Relaxed crystal structures

CaBiO2Br (P21/m), relaxed in HSE06:
{"group": "P2_1/m", "cell": {"a": 6.797, "b": 4.129, "c": 7.797, "beta": 104.36}, "sites": [["Ca", "2e", 0.1614, 0.25, 0.4188], ["Bi", "2e", 0.1636, 0.25, 0.9047], ["O", "2e", 0.9756, 0.25, 0.0994], ["O", "2e", 0.9898, 0.25, 0.6442], ["Br", "2e", 0.5545, 0.25, 0.3061]]}

NaBiTi2O6 (R3), relaxed in HSE06:
{"group": "R3", "cell": {"a": 5.451, "c": 13.66}, "sites": [["Bi", "3a", 0, 0, 0.005], ["Na", "3a", 0, 0, 0.492], ["Ti", "3a", 0, 0, 0.2347], ["Ti", "3a", 0, 0, 0.7285], ["O", "9b", 0.5569, 0.0005, 0.9659], ["O", "9b", 0.9889, 0.4392, 0.4593]]}

LiBiTi2O6 (R3), relaxed in HSE06:
{"group": "R3", "cell": {"a": 5.377, "c": 13.688}, "sites": [["Bi", "3a", 0, 0, 0], ["Li", "3a", 0, 0, 0.5218], ["Ti", "3a", 0, 0, 0.2287], ["Ti", "3a", 0, 0, 0.7281], ["O", "9b", 0.5645, 0.0076, 0.9585], ["O", "9b", 0.9888, 0.4177, 0.4558]]}

KBiTi2O6 (R3), relaxed in HSE06:
{"group": "R3", "cell": {"a": 5.543, "c": 13.958}, "sites": [["Bi", "3a", 0, 0, 0.01], ["K", "3a", 0, 0, 0.4769], ["Ti", "3a", 0, 0, 0.2355], ["Ti", "3a", 0, 0, 0.7222], ["O", "9b", 0.5164, 0.9977, 0.9649], ["O", "9b", 0.9888, 0.4856, 0.4546]]}

LiBi2SbO6 (R3), relaxed in HSE06:
{"group": "R3", "cell": {"a": 5.689, "c": 14.537}, "sites": [["Bi", "3a", 0, 0, 0], ["Bi", "3a", 0, 0, 0.4971], ["Li", "3a", 0, 0, 0.2314], ["Sb", "3a", 0, 0, 0.7023], ["O", "9b", 0.5985, 0.0391, 0.9433], ["O", "9b", 0.9987, 0.4295, 0.4359]]}

Bi2ZnTiO6 (R3), relaxed in HSE06:
{"group": "R3", "cell": {"a": 5.621, "c": 14.172}, "sites": [["Bi", "3a", 0, 0, 0], ["Bi", "3a", 0, 0, 0.5029], ["Zn", "3a", 0, 0, 0.2269], ["Ti", "3a", 0, 0, 0.7172], ["O", "9b", 0.595, 0.0337, 0.9474], ["O", "9b", 0.9982, 0.4389, 0.4427]]}

CaBi2TiO6 (R3), relaxed in HSE06:
{"group": "R3", "cell": {"a": 5.786, "c": 14.721}, "sites": [["Bi", "3a", 0, 0, 0.012], ["Bi", "3a", 0, 0, 0.5196], ["Ca", "3a", 0, 0, 0.2296], ["Ti", "3a", 0, 0, 0.7259], ["O", "9b", 0.6319, 0.0561, 0.9584], ["O", "9b", 0.0056, 0.4342, 0.4487]]}

Bi2ScAlO6 (R3), relaxed in HSE06:
{"group": "R3", "cell": {"a": 5.563, "c": 13.982}, "sites": [["Bi", "3a", 0, 0, 0], ["Bi", "3a", 0, 0, 0.4992], ["Sc", "3a", 0, 0, 0.2171], ["Al", "3a", 0, 0, 0.7123], ["O", "9b", 0.57, 0.0309, 0.9517], ["O", "9b", 0.996, 0.4465, 0.4446]]}

Bi2ScGaO6 (R3), relaxed in HSE06:
{"group": "R3", "cell": {"a": 5.64, "c": 14.2}, "sites": [["Bi", "3a", 0, 0, 0], ["Bi", "3a", 0, 0, 0.5008], ["Sc", "3a", 0, 0, 0.2156], ["Ga", "3a", 0, 0, 0.7139], ["O", "9b", 0.5774, 0.0286, 0.9471], ["O", "9b", 0.9868, 0.4336, 0.443]]}

Bi2MgGeO6 (R3), relaxed in r2SCAN:
{"group": "R3", "cell": {"a": 5.52, "c": 13.73}, "sites": [["Bi", "3a", 0, 0, 0], ["Bi", "3a", 0, 0, 0.501], ["Mg", "3a", 0, 0, 0.2247], ["Ge", "3a", 0, 0, 0.7187], ["O", "9b", 0.578, 0.0312, 0.9599], ["O", "9b", 1.0002, 0.4465, 0.4539]]}

Bi2InGaO6 (R3), relaxed in r2SCAN:
{"group": "R3", "cell": {"a": 5.701, "c": 14.177}, "sites": [["Bi", "3a", 0, 0, 0], ["Bi", "3a", 0, 0, 0.5006], ["In", "3a", 0, 0, 0.221], ["Ga", "3a", 0, 0, 0.718], ["O", "9b", 0.6006, 0.0395, 0.9513], ["O", "9b", 0.9889, 0.4223, 0.4461]]}

Bi2ZnZrO6 (R3), relaxed in r2SCAN:
{"group": "R3", "cell": {"a": 5.761, "c": 14.415}, "sites": [["Bi", "3a", 0, 0, 0], ["Bi", "3a", 0, 0, 0.4999], ["Zn", "3a", 0, 0, 0.2215], ["Zr", "3a", 0, 0, 0.7155], ["O", "9b", 0.5989, 0.0295, 0.9433], ["O", "9b", 0.9784, 0.4107, 0.443]]}
